Relaxed structures from a DFT study of interstitial O in a stack of amorphous HfO2 between W(110) electrodes with 6.2 more O per nm²

They can include metastable forms and reference structures, such as a clean host or a free molecule. Learned potentials proposed many of the starting structures, and made any amorphous part.

A periodic cell (Hf52O119W80), relaxed in r2SCAN:
251
Lattice="10.3903 0 0 -0.9665 10.9352 0 -1.0394 0.0606 28.8357" pbc="T T T"
W 0.153 2.045 0.04
W 7.924 2.563 0.025
W 5.227 3.303 0.03
W 2.573 4.059 0.01
W 2.454 6.744 0.002
W 7.162 10.81 0.029
W -0.075 4.81 0.335
W 3.278 10.583 2.143
W 1.59 0.323 2.184
W 9.342 0.996 2.233
W 6.668 1.67 2.227
W 4.007 2.366 2.171
W 6.457 4.399 2.203
W 3.787 5.098 2.199
W 8.834 6.506 2.227
W 6.209 7.142 2.168
W 3.558 7.854 2.166
W 0.874 8.534 2.162
W 8.611 9.197 2.176
W 5.962 9.875 2.155
W 1.371 3.019 2.256
W 9.087 3.716 2.283
W 1.144 5.814 2.276
W 5.451 0.677 4.418
W 4.989 6.152 4.425
W 7.405 8.194 4.437
W 4.73 8.893 4.412
W 2.074 9.565 4.438
W -0.581 10.241 4.445
W 2.794 1.344 4.458
W 0.143 2.034 4.495
W 7.878 2.717 4.473
W 5.214 3.412 4.451
W 2.566 4.086 4.451
W -0.109 4.768 4.475
W 7.634 5.453 4.468
W 2.336 6.835 4.454
W -0.346 7.51 4.459
W 7.159 10.92 4.457
W 3.548 7.863 6.643
W 5.956 9.863 6.642
W 9.349 0.988 6.742
W 6.676 1.694 6.653
W 3.997 2.383 6.668
W 1.352 3.061 6.738
W 6.435 4.408 6.695
W 3.794 5.094 6.683
W 1.078 5.788 6.66
W 6.196 7.15 6.668
W 0.858 8.563 6.651
W 8.596 9.184 6.714
W 3.279 10.575 6.691
W 1.597 0.313 6.767
W 9.094 3.753 6.773
W 8.844 6.461 6.762
W 2.26 6.858 8.613
W 5.513 0.689 8.718
W 4.998 6.118 8.848
W 7.132 10.909 8.849
W 7.946 2.677 8.899
W 5.319 3.299 8.936
W 2.573 4.153 8.859
W -0.235 7.405 8.903
W 4.805 8.757 8.909
W -0.505 10.123 8.914
W 3.041 1.451 9.041
W 0.343 2.071 9.03
W 7.371 8.118 8.951
W 2.106 9.653 8.984
W 7.556 5.43 9.055
W -0.012 4.685 9.21
O 3.295 5.851 10.126
O 5.382 10.369 10.187
O 7.93 9.646 10.263
O 0.622 0.595 10.411
O 3.598 3.183 10.365
O 8.284 4.051 10.421
O 5.759 4.809 10.421
O 8.288 1.321 10.523
O 7.867 6.863 10.546
O 3.37 8.711 10.511
O 3.119 0.169 10.817
O 0.351 3.244 10.764
O 0.068 6.298 10.769
Hf 1.724 7.595 11.389
Hf 6.797 2.831 11.552
Hf 4.054 4.886 11.839
O -0.03 8.621 11.794
Hf 3.86 10.419 11.827
Hf 6.964 10.581 11.91
Hf 0.498 10.572 12.019
O 6.221 0.978 12.117
Hf 9.029 7.179 12.193
Hf -0.083 2.386 12.525
O 5.41 9.223 12.507
O 9.844 0.176 12.561
O 2.536 6.195 12.577
O 2.312 9.199 12.735
O 1.745 1.523 12.917
O 8.278 2.556 12.893
O 5.489 3.64 12.858
O 7.873 8.816 12.898
O 5.106 6.124 13.181
O 3.001 3.854 13.255
O 0.024 6.477 13.549
O 4.193 0.356 13.726
O 7.786 6.398 13.693
O -0.012 4.001 13.75
Hf 6.142 7.812 13.767
O 0.273 9.883 14.14
O 7.725 0.12 14.234
Hf 1.652 5.194 14.166
Hf 3.204 2.074 14.274
O -0.396 1.443 14.593
Hf 8.71 10.182 14.554
Hf 5.427 4.729 14.71
Hf 2.207 9.749 14.739
Hf 8.058 2.163 14.909
O 7.318 4.068 14.923
Hf 9.126 5.492 14.954
O 4.522 8.671 14.967
O 7.154 8.829 15.304
O 4.673 2.947 15.517
O 1.936 3.221 15.531
O 3.474 5.477 15.49
O 2.324 0.723 15.676
O 5.823 6.584 15.808
O 2.165 7.969 15.799
O 0.638 5.565 15.913
Hf 5.565 10.237 15.859
O -1.075 7.539 15.97
O 6.71 1.336 16.206
Hf 0.57 1.837 16.373
O 9.239 3.001 16.369
O 3.506 10.443 16.406
O 8.822 10.856 16.499
Hf 3.923 7.3 16.601
O 8.228 5.515 16.859
Hf 7.457 7.462 16.932
Hf 2.78 4.262 17.231
Hf 0.641 7.354 17.16
O 0.641 9.49 17.355
Hf 5.453 2.381 17.457
O 6.199 9.225 17.466
Hf 2.965 0.05 17.642
O 4.86 4.407 17.696
O 2.56 6.25 17.71
O 0.839 3.368 17.809
O 3.455 2.087 17.932
Hf 9.223 4.198 18.07
O 7.294 3.221 18.177
O 1.067 0.943 18.305
O -0.032 5.805 18.452
O 8.683 8.186 18.51
Hf -1.126 10.177 18.455
O 5.794 0.594 18.621
O 4.072 8.414 18.556
O 6.516 6.748 18.713
O 8.435 0.063 19.046
O 1.226 7.805 19.156
O 2.481 4.285 19.303
Hf 6.133 4.811 19.33
Hf 5.736 9.748 19.417
O 2.288 10.669 19.561
Hf 7.707 1.883 19.738
Hf 1.422 2.571 19.737
O -0.802 2.661 19.717
O 5.609 2.774 19.79
O 8.134 5.106 19.75
Hf 1.279 5.81 19.987
Hf 2.739 8.551 20.105
Hf 8.105 7.117 20.187
Hf 4.661 1.087 20.409
O -0.637 9.885 20.363
O 6.667 8.554 20.819
O 3.07 2.223 20.945
O 4.191 9.876 20.858
O 6.846 0.606 20.989
O 2.83 6.643 21.01
O -0.388 6.767 21.008
O 0.8 4.096 21.156
O 5.818 5.225 21.206
O 0.818 1.433 21.589
O 7.739 2.933 21.631
O 1.786 9.191 21.847
Hf 0.092 10.25 22.088
Hf -0.631 2.991 22.184
O 7.736 6.876 22.395
O 4.832 1.108 22.48
Hf 6.962 4.867 22.849
O 4.122 8.094 22.777
Hf 2.426 2.277 22.945
Hf 6.116 8.139 22.898
Hf 3.464 10.033 22.889
Hf 6.882 1.352 22.951
O 9.106 4.775 23.032
Hf 3.318 6.172 22.998
Hf -0.569 6.729 23.012
O 2.633 0.222 23.25
O 8.91 1.289 23.207
O -0.917 8.882 23.186
O 5.7 10.141 23.336
O 3.007 4.198 23.444
O 1.401 6.719 23.488
O 5.417 6.141 23.556
O 6.25 3.193 23.693
O 0.595 2.621 23.841
O 3.626 10.148 24.916
O 0.792 0.097 24.971
O 2.993 2.069 24.991
O 6.221 8.178 24.979
O 6.757 1.168 25.113
Hf -0.756 1.403 25.116
O 7.226 5.28 25.13
O 3.363 6.419 25.126
O -0.894 7.007 25.056
O 1.084 8.941 25.206
Hf -0.985 9.135 25.306
O 7.824 10.441 25.251
Hf 1.818 10.953 25.393
O 8.677 3.14 25.46
O 0.877 4.944 25.469
Hf 2.768 4.041 25.624
Hf 5.779 10.13 25.645
Hf 1.446 6.971 25.723
Hf 6.486 3.142 25.755
O 4.78 4.345 25.756
Hf 5.47 6.338 25.775
Hf -1.21 5.059 26.161
O 0.034 6.652 27.273
O 4.781 7.639 27.344
O 2.822 0.174 27.397
O -0.021 1.045 27.353
O 2.524 2.984 27.448
O 7.305 4.105 27.369
O 2.465 5.622 27.438
O -0.634 9.144 27.387
O 4.605 10.408 27.419
O 5.294 2.288 27.454
O 2.135 8.258 27.467
O 7.02 9.648 27.477
O -0.273 3.799 27.626
W 1.771 1.362 28.739
W 6.473 8.012 28.736
W 3.761 8.812 28.722
W -1.618 10.359 28.737
W 4.48 0.619 28.759
W 6.654 5.418 28.82
W 4.144 6.027 28.767
W -1.247 7.512 28.76
W 1.1 9.528 28.755

A periodic cell (Hf52O119W80), relaxed in r2SCAN:
251
Lattice="10.3903 0 0 -0.9665 10.9352 0 -1.0394 0.0606 28.8357" pbc="T T T"
W 0.137 2.044 0.048
W 7.904 2.585 0.029
W 5.197 3.374 0.004
W 5.161 6.006 0.014
W 2.507 6.689 0.004
W 7.156 10.819 0.023
W 2.543 4.06 0.063
W -0.06 4.805 0.374
W 3.278 10.588 2.141
W 1.588 0.324 2.184
W 9.337 0.998 2.239
W 6.664 1.677 2.227
W 4.012 2.363 2.17
W 6.453 4.397 2.23
W 3.79 5.089 2.235
W 8.829 6.513 2.226
W 6.202 7.135 2.179
W 3.55 7.858 2.181
W 0.874 8.533 2.152
W 8.603 9.202 2.182
W 5.961 9.875 2.16
W 1.377 3.018 2.263
W 9.077 3.713 2.297
W 1.151 5.826 2.301
W 5.451 0.678 4.421
W 4.986 6.157 4.441
W 7.405 8.196 4.447
W 4.731 8.892 4.413
W 2.074 9.571 4.446
W 2.797 1.347 4.46
W 0.144 2.029 4.503
W 7.877 2.717 4.481
W 5.216 3.411 4.456
W 2.564 4.086 4.466
W -0.11 4.768 4.482
W 7.632 5.454 4.472
W 2.333 6.84 4.465
W -0.348 7.513 4.464
W -0.577 10.241 4.452
W 7.154 10.921 4.459
W 5.953 9.866 6.648
W 9.349 0.988 6.746
W 6.675 1.694 6.659
W 3.994 2.381 6.676
W 1.349 3.062 6.743
W 6.433 4.408 6.701
W 3.794 5.095 6.691
W 1.075 5.791 6.669
W 6.196 7.152 6.676
W 3.548 7.867 6.653
W 0.858 8.564 6.658
W 8.596 9.185 6.718
W 3.279 10.576 6.695
W 1.595 0.313 6.775
W 9.091 3.754 6.777
W 8.844 6.461 6.77
W 2.257 6.86 8.62
W 5.515 0.691 8.722
W 7.946 2.68 8.901
W 5.322 3.302 8.938
W 2.568 4.153 8.867
W 4.997 6.12 8.855
W -0.242 7.403 8.911
W 4.804 8.757 8.915
W -0.504 10.123 8.918
W 7.132 10.911 8.851
W 3.035 1.454 9.042
W 0.345 2.07 9.034
W 7.368 8.122 8.954
W 2.106 9.655 8.99
W 7.554 5.431 9.059
W -0.018 4.683 9.221
O 3.295 5.847 10.13
O 5.381 10.372 10.189
O 7.93 9.648 10.265
O 0.624 0.595 10.414
O 3.6 3.182 10.364
O 8.292 4.056 10.42
O 5.762 4.81 10.424
O 8.29 1.324 10.525
O 7.88 6.869 10.544
O 3.373 8.71 10.515
O 3.124 0.168 10.817
O 0.349 3.242 10.768
O 0.073 6.295 10.775
Hf 1.726 7.595 11.395
Hf 6.801 2.83 11.554
Hf 4.059 4.887 11.843
O -0.028 8.621 11.796
Hf 3.863 10.418 11.833
Hf 6.968 10.583 11.912
Hf 0.502 10.572 12.02
O 6.223 0.979 12.119
Hf 9.034 7.178 12.198
Hf -0.078 2.387 12.532
O 5.415 9.223 12.506
O 9.847 0.176 12.561
O 2.544 6.197 12.581
O 2.313 9.2 12.736
O 1.75 1.521 12.918
O 8.282 2.556 12.895
O 5.492 3.638 12.86
O 7.876 8.816 12.897
O 5.113 6.123 13.179
O 3.002 3.853 13.252
O 0.033 6.479 13.552
O 4.198 0.356 13.729
O 7.792 6.397 13.695
O -0.009 4.003 13.754
Hf 6.146 7.811 13.766
O 0.275 9.884 14.14
O 7.729 0.12 14.232
Hf 1.658 5.195 14.168
Hf 3.209 2.074 14.274
O -0.392 1.445 14.592
Hf 8.713 10.182 14.553
Hf 5.432 4.729 14.713
Hf 2.207 9.749 14.741
Hf 8.06 2.164 14.911
O 7.322 4.068 14.923
Hf 9.133 5.491 14.956
O 4.526 8.671 14.962
O 7.159 8.831 15.303
O 4.676 2.947 15.514
O 1.941 3.222 15.529
O 3.479 5.48 15.486
O 2.328 0.723 15.677
O 5.827 6.585 15.804
O 2.169 7.969 15.795
O 0.646 5.562 15.917
Hf 5.566 10.238 15.854
O -1.068 7.538 15.97
O 6.71 1.337 16.204
Hf 0.575 1.838 16.371
O 9.244 3.002 16.368
O 3.506 10.437 16.404
O 8.825 10.857 16.495
Hf 3.929 7.306 16.599
O 8.233 5.516 16.857
Hf 7.462 7.462 16.929
Hf 2.777 4.272 17.229
Hf 0.648 7.354 17.163
O 0.645 9.488 17.355
Hf 5.451 2.385 17.454
O 6.194 9.221 17.46
Hf 2.969 0.048 17.644
O 4.859 4.411 17.691
O 2.568 6.26 17.704
O 0.843 3.369 17.805
O 3.453 2.088 17.936
Hf 9.227 4.202 18.068
O 7.296 3.223 18.169
O 1.068 0.942 18.302
Hf -1.126 10.176 18.449
O -0.025 5.805 18.456
O 8.683 8.185 18.508
O 5.783 0.591 18.609
O 4.072 8.418 18.561
O 6.517 6.748 18.703
O 8.433 0.064 19.031
O 1.229 7.804 19.162
O 2.48 4.295 19.299
Hf 6.133 4.815 19.327
Hf 5.728 9.749 19.409
O 2.283 10.668 19.565
Hf 7.709 1.883 19.723
Hf 1.429 2.573 19.727
O -0.799 2.665 19.714
O 8.136 5.111 19.745
O 5.608 2.776 19.78
Hf 1.276 5.811 20.002
Hf 2.742 8.543 20.114
Hf 8.102 7.119 20.186
Hf 4.657 1.09 20.399
O -0.649 9.881 20.357
O 6.659 8.555 20.808
O 3.071 2.232 20.938
O 4.188 9.874 20.859
O 6.841 0.604 20.968
O 2.824 6.64 21.032
O -0.393 6.774 21.016
O 0.81 4.093 21.154
O 5.821 5.249 21.197
O 0.818 1.433 21.576
O 7.736 2.928 21.61
O 1.778 9.197 21.845
Hf 0.088 10.257 22.075
Hf -0.634 2.994 22.16
O 7.727 6.89 22.402
O 4.827 1.113 22.466
Hf 6.962 4.864 22.845
O 4.095 8.103 22.795
Hf 6.88 1.35 22.924
Hf 2.423 2.29 22.935
Hf 6.093 8.148 22.88
Hf 3.451 10.046 22.884
O 9.105 4.777 22.992
Hf 3.3 6.182 23.032
Hf -0.592 6.733 23.02
O 2.622 0.235 23.245
O 8.911 1.301 23.195
O -0.922 8.898 23.187
O 5.692 10.153 23.312
O 3.012 4.206 23.439
O 1.381 6.721 23.501
O 5.405 6.155 23.564
O 6.237 3.179 23.66
O 0.594 2.638 23.826
O 3.629 10.171 24.908
O 0.796 0.13 24.998
O 3.011 2.083 24.978
O 7.241 5.223 25.043
O 6.175 8.212 24.951
O 6.767 1.177 25.093
Hf -0.757 1.429 25.098
O -0.883 7.021 25.075
O 3.323 6.363 25.202
O 1.086 8.976 25.19
O 7.824 10.459 25.233
Hf -0.982 9.17 25.292
Hf 1.827 10.981 25.391
O 8.701 3.159 25.476
Hf 2.809 4.051 25.625
O 0.945 4.964 25.577
Hf 5.775 10.148 25.63
Hf 6.503 3.14 25.721
O 4.828 4.35 25.75
Hf 1.418 7.011 25.72
Hf 5.558 6.343 25.769
Hf -1.249 5.094 26.244
O 7.101 6.741 27.185
O 0.053 6.661 27.297
O 2.831 0.183 27.394
O -0.039 1.034 27.369
O 2.494 3.02 27.449
O 7.301 4.094 27.352
O 4.739 7.567 27.413
O -0.653 9.126 27.381
O 4.602 10.42 27.409
O 5.279 2.316 27.46
O 2.134 8.253 27.468
O 7.006 9.662 27.454
O -0.281 3.804 27.654
W 1.751 1.349 28.737
W 6.468 8.069 28.734
W 3.758 8.821 28.73
W -1.622 10.352 28.738
W 4.477 0.64 28.755
W 6.72 5.439 28.796
W -1.203 7.536 28.779
W 1.114 9.539 28.752

A periodic cell (Hf52O119W80), relaxed in r2SCAN:
251
Lattice="10.3903 0 0 -0.9665 10.9352 0 -1.0394 0.0606 28.8357" pbc="T T T"
W 5.162 3.388 0.013
W 7.683 5.4 0.027
W 7.839 2.657 0.056
W 2.517 4.05 0.071
W -0.118 4.794 0.32
W 0.87 8.534 2.135
W 3.27 10.593 2.135
W 1.578 0.338 2.179
W 9.322 1.01 2.216
W 6.646 1.682 2.226
W 4 2.375 2.172
W 6.435 4.423 2.237
W 3.776 5.105 2.225
W 8.817 6.516 2.238
W 6.188 7.165 2.174
W 3.538 7.86 2.168
W 8.604 9.211 2.156
W 5.942 9.887 2.153
W 1.362 3.034 2.256
W 9.077 3.717 2.29
W 1.118 5.824 2.261
W 5.433 0.689 4.421
W 4.971 6.164 4.434
W 2.32 6.846 4.447
W 7.391 8.205 4.443
W 4.72 8.902 4.403
W 2.058 9.574 4.433
W -0.595 10.25 4.443
W 2.782 1.353 4.455
W 0.131 2.036 4.497
W 7.864 2.725 4.479
W 5.199 3.417 4.454
W 2.544 4.097 4.453
W -0.122 4.776 4.476
W 7.618 5.464 4.469
W -0.359 7.52 4.455
W 7.144 10.928 4.452
W 3.533 7.874 6.642
W 0.846 8.571 6.647
W 5.942 9.875 6.64
W 9.338 0.996 6.744
W 6.664 1.702 6.655
W 3.982 2.392 6.667
W 1.337 3.069 6.738
W 6.421 4.417 6.699
W 3.781 5.105 6.683
W 1.065 5.798 6.659
W 6.184 7.162 6.67
W 8.585 9.194 6.711
W 3.268 10.582 6.688
W 1.584 0.32 6.768
W 9.082 3.763 6.776
W 8.834 6.469 6.767
W 2.249 6.868 8.611
W 5.5 0.693 8.715
W 4.986 6.126 8.85
W 7.121 10.912 8.846
W 7.93 2.684 8.9
W 5.309 3.307 8.937
W 2.56 4.163 8.859
W -0.25 7.415 8.904
W 7.359 8.126 8.949
W 4.789 8.764 8.91
W -0.508 10.133 8.913
W 3.025 1.458 9.038
W 0.331 2.08 9.03
W 2.097 9.66 8.989
W 7.545 5.437 9.055
W -0.02 4.693 9.211
O 3.283 5.86 10.129
O 5.373 10.376 10.186
O 7.921 9.652 10.262
O 0.621 0.606 10.412
O 3.588 3.19 10.361
O 8.272 4.057 10.422
O 5.749 4.818 10.421
O 8.285 1.326 10.519
O 7.865 6.873 10.543
O 3.366 8.717 10.514
O 3.121 0.173 10.816
O 0.336 3.25 10.764
O 0.064 6.3 10.767
Hf 1.722 7.596 11.39
Hf 6.796 2.835 11.555
Hf 4.05 4.891 11.84
O -0.031 8.618 11.803
Hf 3.859 10.42 11.832
Hf 6.963 10.585 11.91
Hf 0.497 10.571 12.014
O 6.221 0.981 12.119
Hf 9.026 7.178 12.195
Hf -0.081 2.384 12.525
O 5.41 9.225 12.507
O 9.844 0.175 12.559
O 2.535 6.198 12.581
O 2.311 9.2 12.736
O 1.748 1.52 12.917
O 8.28 2.552 12.893
O 5.485 3.641 12.86
O 7.872 8.816 12.898
O 5.106 6.125 13.183
O 2.999 3.854 13.253
O 0.023 6.473 13.549
O 4.196 0.355 13.731
O 7.785 6.396 13.694
O -0.012 3.998 13.752
Hf 6.142 7.813 13.768
O 0.274 9.884 14.141
O 7.727 0.118 14.237
Hf 1.652 5.193 14.168
Hf 3.207 2.073 14.273
O -0.392 1.44 14.592
Hf 8.712 10.179 14.553
Hf 5.43 4.73 14.712
Hf 2.206 9.747 14.741
Hf 8.062 2.16 14.909
O 7.32 4.065 14.924
Hf 9.127 5.489 14.954
O 4.528 8.668 14.97
O 7.157 8.827 15.306
O 4.672 2.95 15.523
O 1.939 3.218 15.529
O 3.478 5.473 15.491
O 2.33 0.721 15.678
O 5.826 6.581 15.813
O 2.169 7.964 15.8
O 0.638 5.563 15.912
Hf 5.57 10.234 15.865
O -1.072 7.539 15.972
O 6.714 1.335 16.206
Hf 0.576 1.834 16.373
O 9.245 2.997 16.37
O 3.51 10.437 16.408
O 8.829 10.853 16.499
Hf 3.926 7.296 16.605
O 8.234 5.512 16.86
Hf 7.462 7.458 16.935
Hf 2.795 4.252 17.229
Hf 0.645 7.349 17.161
O 0.649 9.485 17.355
Hf 5.463 2.38 17.461
O 6.209 9.223 17.472
Hf 2.973 0.046 17.645
O 4.871 4.404 17.704
O 2.566 6.24 17.713
O 0.852 3.366 17.807
O 3.464 2.082 17.935
Hf 9.233 4.195 18.07
O 7.303 3.217 18.181
O 1.076 0.938 18.304
O -0.022 5.801 18.454
O 8.691 8.18 18.514
Hf -1.116 10.171 18.452
O 5.801 0.59 18.621
O 4.081 8.405 18.557
O 6.526 6.74 18.717
O 8.448 0.059 19.046
O 1.241 7.799 19.156
O 2.497 4.275 19.303
Hf 6.144 4.805 19.343
Hf 5.751 9.747 19.424
O 2.3 10.66 19.563
Hf 7.723 1.88 19.74
Hf 1.432 2.566 19.735
O -0.788 2.659 19.709
O 8.147 5.101 19.749
O 5.619 2.77 19.799
Hf 1.301 5.802 19.98
Hf 2.752 8.544 20.106
Hf 8.112 7.109 20.188
Hf 4.672 1.082 20.41
O -0.62 9.886 20.358
O 6.674 8.543 20.822
O 3.077 2.212 20.945
O 4.203 9.865 20.864
O 6.862 0.593 20.983
O 2.848 6.632 21.021
O -0.372 6.764 21.001
O 0.815 4.092 21.155
O 5.848 5.23 21.223
O 0.822 1.433 21.59
O 7.757 2.923 21.628
O 1.797 9.185 21.849
Hf 0.107 10.253 22.082
Hf -0.616 2.99 22.19
O 7.757 6.879 22.407
O 4.852 1.106 22.478
O 4.122 8.084 22.807
Hf 6.898 1.35 22.945
Hf 2.433 2.281 22.946
Hf 6.984 4.875 22.882
Hf 6.122 8.124 22.903
Hf 3.474 10.029 22.887
O 9.132 4.781 23.034
Hf 3.333 6.16 23.009
Hf -0.547 6.731 22.998
O 2.649 0.227 23.242
O 8.926 1.296 23.22
O -0.903 8.88 23.174
O 5.712 10.123 23.329
O 3.041 4.189 23.441
O 1.425 6.708 23.494
O 5.424 6.132 23.578
O 6.312 3.19 23.722
O 0.61 2.632 23.844
O 3.637 10.141 24.914
O 0.799 0.108 24.96
O 3.02 2.066 24.987
O 6.24 8.164 24.98
O 6.751 1.145 25.075
Hf -0.754 1.403 25.133
O 7.279 5.309 25.14
O -0.829 7.007 25.055
O 3.367 6.347 25.201
O 1.101 8.964 25.176
O 7.833 10.437 25.225
Hf -0.975 9.146 25.279
Hf 1.834 10.96 25.387
O 8.719 3.171 25.453
Hf 2.848 4.026 25.635
O 0.987 4.955 25.559
Hf 5.788 10.112 25.619
O 4.865 4.312 25.739
Hf 1.459 7.012 25.714
Hf 6.567 3.1 25.788
Hf 5.5 6.314 25.816
Hf -1.155 5.086 26.166
O 0.035 1.001 27.348
O 0.096 6.64 27.273
O 4.795 7.67 27.337
O 2.838 0.196 27.388
O 7.289 4.164 27.402
O -0.61 9.104 27.355
O 7.04 9.657 27.443
O 4.615 10.433 27.404
O 7.817 1.548 27.549
O 5.248 2.321 27.483
O 2.481 3.019 27.462
O 2.151 8.271 27.459
O -0.272 3.792 27.637
W 1.715 1.32 28.732
W -1.232 7.493 28.726
W 6.492 8.065 28.725
W 3.785 8.848 28.704
W 1.103 9.531 28.736
W -1.576 10.281 28.737
W 4.472 0.64 28.759
W -0.921 2.056 28.824
W 4.127 6.092 28.808
W 1.481 6.744 28.824
W 6.148 10.9 28.814
